Relaxed structures: Fm-3m Be2C(111) on F-43m InSb(111)A

9 cells of Be2C(111) on 4 of InSb(111)A, with [01-1] along [10-1]; the film is strained by +0.6% and +0.6% in the plane and +0.0% along its normal. The learned potential PET-MAD placed the film on the substrate, for up to three pairs of terminations. DFT then relaxed up to 6 Å on each side of the interface, with the rest of the substrate held and the rest of the film rigid, and the same atoms of each slab alone.

The interface (144 Be, 72 C, 24 In and 24 Sb atoms), relaxed in r2SCAN+rVV10:
264
Lattice="9.2313 0 0 -4.6157 7.9946 0 0 0 56" pbc="T T F"
In 9.188 0.015 6.64
Sb -2.288 3.994 9.173
Sb 2.289 3.996 9.178
Sb 0.003 7.962 9.175
Sb 4.62 7.984 9.578
In 2.422 1.385 10.236
In 6.815 1.385 10.235
In 4.617 5.19 10.233
In -0.002 5.319 10.221
Sb 2.308 1.332 13.088
Sb 6.923 1.332 13.088
Sb 0 5.33 13.088
Sb 4.616 5.33 13.088
In 0 2.665 14.031
In 4.616 2.665 14.031
In -2.308 6.662 14.031
In 2.308 6.662 14.031
Sb 0 2.665 16.857
Sb 4.616 2.665 16.857
Sb -2.308 6.662 16.857
Sb 2.308 6.662 16.857
In 0 0 17.799
In 4.616 0 17.799
In -2.308 3.997 17.799
In 2.308 3.997 17.799
Sb 0 0 20.626
Sb 4.616 0 20.626
Sb -2.308 3.997 20.626
Sb 2.308 3.997 20.626
In 2.308 1.332 21.568
In 6.923 1.332 21.568
In 0 5.33 21.568
In 4.616 5.33 21.568
Sb 2.273 1.373 24.369
Sb 6.891 1.369 24.378
Sb -0.065 5.348 24.39
Sb 4.592 5.356 24.376
In 2.254 6.681 25.246
In -0.026 2.686 25.349
In 4.573 2.691 25.322
In -2.353 6.723 25.341
Sb 2.733 6.995 28.022
Sb 0.028 2.45 28.205
Sb 4.599 2.758 28.193
In -2.144 4.232 28.169
Sb -2.624 6.998 28.183
In 2.122 4.345 28.637
In 0.112 7.82 28.649
Be 8.221 1.386 30.928
Be 2.097 6.733 30.854
Be 5.134 6.722 30.928
Be 2.024 1.368 31.033
Be 5.109 1.45 30.952
Be 0.456 3.983 30.957
Be 3.638 4 30.98
Be 6.637 4.031 31.049
Be -1.114 6.691 30.952
C 2.044 4.904 31.364
C 0.483 7.606 31.351
C 0.504 2.256 31.537
C 3.567 2.258 31.531
C 6.657 2.268 31.501
C -1.053 4.92 31.471
C 5.119 4.928 31.503
C -2.584 7.602 31.53
C 3.587 7.6 31.482
Be 0.496 5.814 31.998
Be 0.484 0.479 32.115
Be 3.575 0.492 32.09
Be 6.67 0.501 32.052
Be -1.042 3.127 32.124
Be 2.039 3.146 32.099
Be -2.602 5.826 32.124
Be 3.597 5.827 32.06
Be 5.113 3.145 32.152
Be 0.5 2.259 33.387
Be 3.569 2.258 33.388
Be 6.654 2.254 33.383
Be -1.04 4.928 33.365
Be 2.038 4.925 33.377
Be 5.108 4.931 33.384
Be -2.581 7.597 33.384
Be 0.499 7.593 33.376
Be 3.568 7.59 33.36
C 0.494 0.483 34.01
C 3.585 0.479 33.993
C 6.641 0.478 33.978
C 5.113 3.15 34.008
C -1.042 3.151 34.004
C 2.036 3.161 33.996
C -2.58 5.814 34.003
C 0.505 5.82 33.95
C 3.564 5.81 33.979
Be 2.032 1.372 34.617
Be 5.112 1.372 34.618
Be 8.193 1.369 34.615
Be 0.495 4.036 34.609
Be 3.572 4.038 34.618
Be 6.653 4.039 34.62
Be -1.045 6.703 34.608
Be 2.038 6.705 34.604
Be 5.111 6.709 34.615
Be 0.497 0.485 35.858
Be 3.574 0.485 35.858
Be 6.651 0.485 35.858
Be -1.042 3.15 35.858
Be 2.035 3.15 35.858
Be 5.112 3.15 35.858
Be -2.58 5.814 35.858
Be 0.497 5.814 35.858
Be 3.574 5.814 35.858
C 2.035 1.373 36.483
C 5.112 1.373 36.483
C 8.19 1.373 36.483
C 0.497 4.038 36.483
C 3.574 4.038 36.483
C 6.651 4.038 36.483
C -1.042 6.703 36.483
C 2.035 6.703 36.483
C 5.112 6.703 36.483
Be 0.497 2.261 37.107
Be 3.574 2.261 37.107
Be 6.651 2.261 37.107
Be -1.042 4.926 37.107
Be 2.035 4.926 37.107
Be 5.112 4.926 37.107
Be -2.58 7.591 37.107
Be 0.497 7.591 37.107
Be 3.574 7.591 37.107
Be 2.035 1.373 38.356
Be 5.112 1.373 38.356
Be 8.19 1.373 38.356
Be 0.497 4.038 38.356
Be 3.574 4.038 38.356
Be 6.651 4.038 38.356
Be -1.042 6.703 38.356
Be 2.035 6.703 38.356
Be 5.112 6.703 38.356
C 0.497 2.261 38.98
C 3.574 2.261 38.98
C 6.651 2.261 38.98
C -1.042 4.926 38.98
C 2.035 4.926 38.98
C 5.112 4.926 38.98
C -2.58 7.591 38.98
C 0.497 7.591 38.98
C 3.574 7.591 38.98
Be 0.497 0.485 39.604
Be 3.574 0.485 39.604
Be 6.651 0.485 39.604
Be -1.042 3.15 39.604
Be 2.035 3.15 39.604
Be 5.112 3.15 39.604
Be -2.58 5.814 39.604
Be 0.497 5.814 39.604
Be 3.574 5.814 39.604
Be 0.497 2.261 40.853
Be 3.574 2.261 40.853
Be 6.651 2.261 40.853
Be -1.042 4.926 40.853
Be 2.035 4.926 40.853
Be 5.112 4.926 40.853
Be -2.58 7.591 40.853
Be 0.497 7.591 40.853
Be 3.574 7.591 40.853
C 0.497 0.485 41.477
C 3.574 0.485 41.477
C 6.651 0.485 41.477
C -1.042 3.15 41.477
C 2.035 3.15 41.477
C 5.112 3.15 41.477
C -2.58 5.814 41.477
C 0.497 5.814 41.477
C 3.574 5.814 41.477
Be 2.035 1.373 42.102
Be 5.112 1.373 42.102
Be 8.19 1.373 42.102
Be 0.497 4.038 42.102
Be 3.574 4.038 42.102
Be 6.651 4.038 42.102
Be -1.042 6.703 42.102
Be 2.035 6.703 42.102
Be 5.112 6.703 42.102
Be 0.497 0.485 43.35
Be 3.574 0.485 43.35
Be 6.651 0.485 43.35
Be -1.042 3.15 43.35
Be 2.035 3.15 43.35
Be 5.112 3.15 43.35
Be -2.58 5.814 43.35
Be 0.497 5.814 43.35
Be 3.574 5.814 43.35
C 2.035 1.373 43.974
C 5.112 1.373 43.974
C 8.19 1.373 43.974
C 0.497 4.038 43.974
C 3.574 4.038 43.974
C 6.651 4.038 43.974
C -1.042 6.703 43.974
C 2.035 6.703 43.974
C 5.112 6.703 43.974
Be 0.497 2.261 44.599
Be 3.574 2.261 44.599
Be 6.651 2.261 44.599
Be -1.042 4.926 44.599
Be 2.035 4.926 44.599
Be 5.112 4.926 44.599
Be -2.58 7.591 44.599
Be 0.497 7.591 44.599
Be 3.574 7.591 44.599
Be 2.035 1.374 45.837
Be 5.112 1.374 45.837
Be 8.189 1.374 45.837
Be 0.497 4.039 45.837
Be 3.574 4.039 45.837
Be 6.651 4.039 45.837
Be -1.042 6.703 45.837
Be 2.035 6.703 45.837
Be 5.112 6.703 45.837
C 0.496 2.262 46.447
C 3.574 2.262 46.447
C 6.651 2.262 46.447
C -1.042 4.927 46.447
C 2.035 4.927 46.447
C 5.112 4.927 46.447
C -2.581 7.591 46.447
C 0.496 7.591 46.447
C 3.573 7.591 46.447
Be 0.497 0.486 47.083
Be 3.574 0.486 47.083
Be 6.651 0.486 47.083
Be -1.042 3.151 47.083
Be 2.035 3.151 47.083
Be 5.112 3.151 47.083
Be -2.581 5.816 47.083
Be 0.496 5.816 47.083
Be 3.574 5.816 47.083
Be 0.496 2.263 48.335
Be 3.573 2.263 48.335
Be 6.65 2.263 48.335
Be -1.043 4.928 48.335
Be 2.034 4.928 48.335
Be 5.112 4.928 48.335
Be -2.581 7.593 48.335
Be 0.496 7.593 48.335
Be 3.573 7.593 48.335
C 0.497 0.486 48.957
C 3.574 0.486 48.957
C 6.651 0.486 48.957
C -1.042 3.151 48.957
C 2.035 3.151 48.957
C 5.112 3.151 48.957
C -2.58 5.816 48.957
C 0.497 5.816 48.957
C 3.574 5.816 48.957
Be 2.034 1.375 49.424
Be 5.111 1.375 49.424
Be 8.188 1.375 49.424
Be 0.495 4.039 49.424
Be 3.572 4.039 49.424
Be 6.649 4.039 49.424
Be -1.044 6.704 49.424
Be 2.034 6.704 49.424
Be 5.111 6.704 49.424

The strained slab of Fm-3m Be2C(111) alone (144 Be and 72 C atoms), relaxed in r2SCAN+rVV10:
216
Lattice="9.2313 0 0 -4.6157 7.9946 0 0 0 32" pbc="T T F"
Be 2.038 1.382 6.772
Be 5.115 1.382 6.772
Be 8.192 1.382 6.772
Be 0.499 4.047 6.772
Be 3.577 4.047 6.772
Be 6.654 4.047 6.772
Be -1.039 6.712 6.772
Be 2.038 6.712 6.772
Be 5.115 6.712 6.772
C 0.499 2.271 7.241
C 3.576 2.271 7.241
C 6.653 2.271 7.241
C -1.039 4.936 7.241
C 2.038 4.936 7.241
C 5.115 4.936 7.241
C -2.578 7.6 7.241
C 0.499 7.6 7.241
C 3.576 7.6 7.241
Be 0.499 0.494 7.87
Be 3.576 0.494 7.87
Be 6.654 0.494 7.87
Be -1.039 3.159 7.87
Be 2.038 3.159 7.87
Be 5.115 3.159 7.87
Be -2.578 5.824 7.87
Be 0.499 5.824 7.87
Be 3.576 5.824 7.87
Be 0.499 2.271 9.15
Be 3.576 2.271 9.149
Be 6.654 2.271 9.15
Be -1.039 4.936 9.15
Be 2.038 4.936 9.149
Be 5.115 4.936 9.149
Be -2.578 7.6 9.149
Be 0.499 7.6 9.149
Be 3.576 7.6 9.149
C 0.499 0.494 9.763
C 3.576 0.494 9.763
C 6.653 0.494 9.763
C -1.039 3.159 9.763
C 2.038 3.159 9.763
C 5.115 3.159 9.763
C -2.578 5.824 9.763
C 0.499 5.824 9.763
C 3.576 5.824 9.763
Be 2.038 1.383 10.388
Be 5.115 1.383 10.388
Be 8.192 1.383 10.388
Be 0.499 4.047 10.388
Be 3.576 4.047 10.388
Be 6.653 4.047 10.388
Be -1.04 6.712 10.388
Be 2.038 6.712 10.388
Be 5.115 6.712 10.388
Be 0.499 0.494 11.63
Be 3.576 0.494 11.63
Be 6.653 0.494 11.63
Be -1.04 3.159 11.63
Be 2.038 3.159 11.63
Be 5.115 3.159 11.63
Be -2.578 5.824 11.63
Be 0.499 5.824 11.63
Be 3.576 5.824 11.63
C 2.038 1.382 12.254
C 5.115 1.382 12.254
C 8.192 1.382 12.254
C 0.499 4.047 12.254
C 3.576 4.047 12.254
C 6.653 4.047 12.254
C -1.04 6.712 12.254
C 2.038 6.712 12.254
C 5.115 6.712 12.254
Be 0.499 2.271 12.879
Be 3.576 2.271 12.879
Be 6.653 2.271 12.879
Be -1.04 4.936 12.879
Be 2.038 4.936 12.879
Be 5.115 4.936 12.879
Be -2.578 7.6 12.879
Be 0.499 7.6 12.879
Be 3.576 7.6 12.879
Be 2.038 1.382 14.127
Be 5.115 1.382 14.127
Be 8.192 1.382 14.127
Be 0.499 4.047 14.127
Be 3.576 4.047 14.127
Be 6.653 4.047 14.127
Be -1.04 6.712 14.127
Be 2.038 6.712 14.127
Be 5.115 6.712 14.127
C 0.499 2.271 14.751
C 3.576 2.271 14.751
C 6.653 2.271 14.751
C -1.04 4.936 14.751
C 2.038 4.936 14.751
C 5.115 4.936 14.751
C -2.578 7.6 14.751
C 0.499 7.6 14.751
C 3.576 7.6 14.751
Be 0.499 0.494 15.376
Be 3.576 0.494 15.376
Be 6.653 0.494 15.376
Be -1.04 3.159 15.376
Be 2.038 3.159 15.376
Be 5.115 3.159 15.376
Be -2.578 5.824 15.376
Be 0.499 5.824 15.376
Be 3.576 5.824 15.376
Be 0.499 2.271 16.624
Be 3.576 2.271 16.624
Be 6.653 2.271 16.624
Be -1.04 4.936 16.624
Be 2.038 4.936 16.624
Be 5.115 4.936 16.624
Be -2.578 7.6 16.624
Be 0.499 7.6 16.624
Be 3.576 7.6 16.624
C 0.499 0.494 17.249
C 3.576 0.494 17.249
C 6.653 0.494 17.249
C -1.04 3.159 17.249
C 2.038 3.159 17.249
C 5.115 3.159 17.249
C -2.578 5.824 17.249
C 0.499 5.824 17.249
C 3.576 5.824 17.249
Be 2.038 1.382 17.873
Be 5.115 1.382 17.873
Be 8.192 1.382 17.873
Be 0.499 4.047 17.873
Be 3.576 4.047 17.873
Be 6.653 4.047 17.873
Be -1.04 6.712 17.873
Be 2.038 6.712 17.873
Be 5.115 6.712 17.873
Be 0.499 0.494 19.122
Be 3.576 0.494 19.122
Be 6.653 0.494 19.122
Be -1.04 3.159 19.122
Be 2.038 3.159 19.122
Be 5.115 3.159 19.122
Be -2.578 5.824 19.122
Be 0.499 5.824 19.122
Be 3.576 5.824 19.122
C 2.038 1.382 19.746
C 5.115 1.382 19.746
C 8.192 1.382 19.746
C 0.499 4.047 19.746
C 3.576 4.047 19.746
C 6.653 4.047 19.746
C -1.04 6.712 19.746
C 2.038 6.712 19.746
C 5.115 6.712 19.746
Be 0.499 2.271 20.37
Be 3.576 2.271 20.37
Be 6.653 2.271 20.37
Be -1.04 4.936 20.37
Be 2.038 4.936 20.37
Be 5.115 4.936 20.37
Be -2.578 7.6 20.37
Be 0.499 7.6 20.37
Be 3.576 7.6 20.37
Be 2.037 1.383 21.608
Be 5.114 1.383 21.608
Be 8.191 1.383 21.608
Be 0.499 4.048 21.608
Be 3.576 4.048 21.608
Be 6.653 4.048 21.608
Be -1.04 6.713 21.608
Be 2.037 6.713 21.608
Be 5.114 6.713 21.608
C 0.499 2.271 22.218
C 3.576 2.271 22.218
C 6.653 2.271 22.218
C -1.04 4.936 22.218
C 2.037 4.936 22.218
C 5.114 4.936 22.218
C -2.578 7.601 22.218
C 0.499 7.601 22.218
C 3.576 7.601 22.218
Be 0.499 0.496 22.855
Be 3.576 0.496 22.855
Be 6.653 0.496 22.855
Be -1.04 3.16 22.855
Be 2.037 3.16 22.855
Be 5.114 3.16 22.855
Be -2.578 5.825 22.855
Be 0.499 5.825 22.855
Be 3.576 5.825 22.855
Be 0.498 2.272 24.106
Be 3.575 2.272 24.106
Be 6.652 2.272 24.106
Be -1.04 4.937 24.106
Be 2.037 4.937 24.106
Be 5.114 4.937 24.106
Be -2.579 7.602 24.106
Be 0.498 7.602 24.106
Be 3.575 7.602 24.106
C 0.499 0.496 24.728
C 3.576 0.496 24.728
C 6.653 0.496 24.728
C -1.04 3.161 24.728
C 2.038 3.161 24.728
C 5.115 3.161 24.728
C -2.578 5.825 24.728
C 0.499 5.825 24.728
C 3.576 5.825 24.728
Be 2.036 1.384 25.196
Be 5.113 1.384 25.196
Be 8.19 1.384 25.196
Be 0.497 4.049 25.196
Be 3.574 4.049 25.196
Be 6.651 4.049 25.196
Be -1.041 6.713 25.196
Be 2.036 6.713 25.196
Be 5.113 6.713 25.196

The interface (144 Be, 72 C, 24 In and 24 Sb atoms), relaxed in r2SCAN+rVV10:
264
Lattice="9.2313 0 0 -4.6157 7.9946 0 0 0 56" pbc="T T F"
Sb 4.703 0.044 6.954
Sb 9.156 0.042 6.958
Sb 6.927 3.902 6.955
In 2.316 0.722 8.245
In -0.515 5.628 8.241
In 5.147 5.63 8.247
In 6.93 1.331 8.251
Sb 2.31 1.347 11.001
Sb 0.013 5.321 11.002
Sb 4.603 5.32 11.002
Sb 6.924 1.331 11.065
In 0 2.665 11.959
In 4.616 2.665 11.959
In -2.308 6.662 11.959
In 2.308 6.662 11.959
Sb 0 2.665 14.786
Sb 4.616 2.665 14.786
Sb -2.308 6.662 14.786
Sb 2.308 6.662 14.786
In 0 0 15.728
In 4.616 0 15.728
In -2.308 3.997 15.728
In 2.308 3.997 15.728
Sb 0 0 18.555
Sb 4.616 0 18.555
Sb -2.308 3.997 18.555
Sb 2.308 3.997 18.555
In 2.308 1.332 19.497
In 6.923 1.332 19.497
In 0 5.33 19.497
In 4.616 5.33 19.497
Sb 2.308 1.332 22.323
Sb 6.923 1.332 22.323
Sb 0 5.33 22.323
Sb 4.616 5.33 22.323
In 4.611 2.659 23.081
In -0.008 2.672 23.243
In -2.301 6.646 23.332
In 2.294 6.666 23.379
Sb 4.905 3.006 25.805
Sb -0.19 2.879 26.055
Sb -2.219 6.484 26.214
Sb 2.246 6.804 26.319
In 0.151 0.137 26.446
In 2.342 3.955 26.626
In 4.413 0.385 26.714
In 6.849 3.886 27.94
Sb 3.458 2.384 28.774
Be 4.796 3.341 30.534
Be 3.129 0.546 30.616
Be -1.496 3.301 30.57
Be 1.549 3.308 30.621
Be 3.146 5.957 30.641
Be 0.054 0.626 30.654
Be 6.219 0.632 30.666
Be -3.008 5.952 30.666
Be 0.062 5.959 30.666
C 0.056 2.4 31.13
C 3.118 2.388 31.126
C 1.604 5.067 31.13
C 4.691 5.079 31.147
C -3.022 7.724 31.142
C 3.141 7.733 31.124
C 6.231 2.397 31.18
C -1.469 5.08 31.17
C 0.068 7.727 31.152
Be 1.589 1.501 31.748
Be 7.756 1.539 31.748
Be 3.165 4.178 31.734
Be 4.685 1.528 31.755
Be 0.04 4.174 31.759
Be 6.239 4.173 31.791
Be -1.472 6.832 31.784
Be 1.605 6.841 31.75
Be 4.682 6.841 31.751
Be 0.062 2.403 33.034
Be 6.226 2.4 33.04
Be 1.604 5.062 33.025
Be 4.687 5.071 33.032
Be -3.016 7.727 33.042
Be 0.069 7.732 33.036
Be 3.143 7.737 33.033
Be 3.141 2.4 33.076
Be -1.468 5.07 33.053
C 1.608 1.516 33.647
C 3.145 4.169 33.642
C 4.673 1.518 33.652
C 7.762 1.512 33.66
C 0.067 4.177 33.658
C 6.222 4.18 33.668
C -1.473 6.846 33.665
C 1.607 6.843 33.654
C 4.68 6.846 33.656
Be 0.061 0.625 34.277
Be 3.144 0.617 34.28
Be 6.223 0.624 34.276
Be -1.472 3.289 34.282
Be 1.597 3.295 34.276
Be 4.689 3.294 34.278
Be -3.012 5.955 34.283
Be 0.071 5.956 34.279
Be 3.143 5.958 34.272
Be 1.605 1.514 35.522
Be 4.682 1.514 35.522
Be 7.759 1.514 35.522
Be 0.066 4.178 35.522
Be 3.143 4.178 35.522
Be 6.221 4.178 35.522
Be -1.472 6.843 35.522
Be 1.605 6.843 35.522
Be 4.682 6.843 35.522
C 0.066 0.625 36.147
C 3.143 0.625 36.147
C 6.221 0.625 36.147
C -1.472 3.29 36.147
C 1.605 3.29 36.147
C 4.682 3.29 36.147
C -3.011 5.955 36.147
C 0.066 5.955 36.147
C 3.143 5.955 36.147
Be 0.066 2.402 36.771
Be 3.143 2.402 36.771
Be 6.221 2.402 36.771
Be -1.472 5.067 36.771
Be 1.605 5.067 36.771
Be 4.682 5.067 36.771
Be -3.011 7.731 36.771
Be 0.066 7.731 36.771
Be 3.143 7.731 36.771
Be 0.066 0.625 38.02
Be 3.143 0.625 38.02
Be 6.221 0.625 38.02
Be -1.472 3.29 38.02
Be 1.605 3.29 38.02
Be 4.682 3.29 38.02
Be -3.011 5.955 38.02
Be 0.066 5.955 38.02
Be 3.143 5.955 38.02
C 0.066 2.402 38.644
C 3.143 2.402 38.644
C 6.221 2.402 38.644
C -1.472 5.067 38.644
C 1.605 5.067 38.644
C 4.682 5.067 38.644
C -3.011 7.731 38.644
C 0.066 7.731 38.644
C 3.143 7.731 38.644
Be 1.605 1.514 39.268
Be 4.682 1.514 39.268
Be 7.759 1.514 39.268
Be 0.066 4.178 39.268
Be 3.143 4.178 39.268
Be 6.221 4.178 39.268
Be -1.472 6.843 39.268
Be 1.605 6.843 39.268
Be 4.682 6.843 39.268
Be 0.066 2.402 40.517
Be 3.143 2.402 40.517
Be 6.221 2.402 40.517
Be -1.472 5.067 40.517
Be 1.605 5.067 40.517
Be 4.682 5.067 40.517
Be -3.011 7.731 40.517
Be 0.066 7.731 40.517
Be 3.143 7.731 40.517
C 1.605 1.514 41.141
C 4.682 1.514 41.141
C 7.759 1.514 41.141
C 0.066 4.178 41.141
C 3.143 4.178 41.141
C 6.221 4.178 41.141
C -1.472 6.843 41.141
C 1.605 6.843 41.141
C 4.682 6.843 41.141
Be 0.066 0.625 41.766
Be 3.143 0.625 41.766
Be 6.221 0.625 41.766
Be -1.472 3.29 41.766
Be 1.605 3.29 41.766
Be 4.682 3.29 41.766
Be -3.011 5.955 41.766
Be 0.066 5.955 41.766
Be 3.143 5.955 41.766
Be 1.605 1.514 43.014
Be 4.682 1.514 43.014
Be 7.759 1.514 43.014
Be 0.066 4.178 43.014
Be 3.143 4.178 43.014
Be 6.221 4.178 43.014
Be -1.472 6.843 43.014
Be 1.605 6.843 43.014
Be 4.682 6.843 43.014
C 0.066 0.625 43.638
C 3.143 0.625 43.638
C 6.221 0.625 43.638
C -1.472 3.29 43.638
C 1.605 3.29 43.638
C 4.682 3.29 43.638
C -3.011 5.955 43.638
C 0.066 5.955 43.638
C 3.143 5.955 43.638
Be 0.066 2.402 44.263
Be 3.143 2.402 44.263
Be 6.221 2.402 44.263
Be -1.472 5.067 44.263
Be 1.605 5.067 44.263
Be 4.682 5.067 44.263
Be -3.011 7.731 44.263
Be 0.066 7.731 44.263
Be 3.143 7.731 44.263
Be 0.067 0.626 45.501
Be 3.144 0.626 45.501
Be 6.221 0.626 45.501
Be -1.472 3.291 45.501
Be 1.605 3.291 45.501
Be 4.682 3.291 45.501
Be -3.01 5.955 45.501
Be 0.067 5.955 45.501
Be 3.144 5.955 45.501
C 0.066 2.402 46.111
C 3.143 2.402 46.111
C 6.221 2.402 46.111
C -1.472 5.067 46.111
C 1.605 5.067 46.111
C 4.682 5.067 46.111
C -3.011 7.732 46.111
C 0.066 7.732 46.111
C 3.143 7.732 46.111
Be 1.606 1.514 46.747
Be 4.683 1.514 46.747
Be 7.76 1.514 46.747
Be 0.067 4.179 46.747
Be 3.145 4.179 46.747
Be 6.222 4.179 46.747
Be -1.471 6.844 46.747
Be 1.606 6.844 46.747
Be 4.683 6.844 46.747
Be 0.067 2.403 47.999
Be 3.144 2.403 47.999
Be 6.222 2.403 47.999
Be -1.471 5.068 47.999
Be 1.606 5.068 47.999
Be 4.683 5.068 47.999
Be -3.01 7.733 47.999
Be 0.067 7.733 47.999
Be 3.144 7.733 47.999
C 1.606 1.514 48.621
C 4.683 1.514 48.621
C 7.761 1.514 48.621
C 0.068 4.179 48.621
C 3.145 4.179 48.621
C 6.222 4.179 48.621
C -1.471 6.844 48.621
C 1.606 6.844 48.621
C 4.683 6.844 48.621
Be 0.067 0.627 49.088
Be 3.144 0.627 49.088
Be 6.221 0.627 49.088
Be -1.472 3.292 49.088
Be 1.605 3.292 49.088
Be 4.682 3.292 49.088
Be -3.01 5.957 49.088
Be 0.067 5.957 49.088
Be 3.144 5.957 49.088
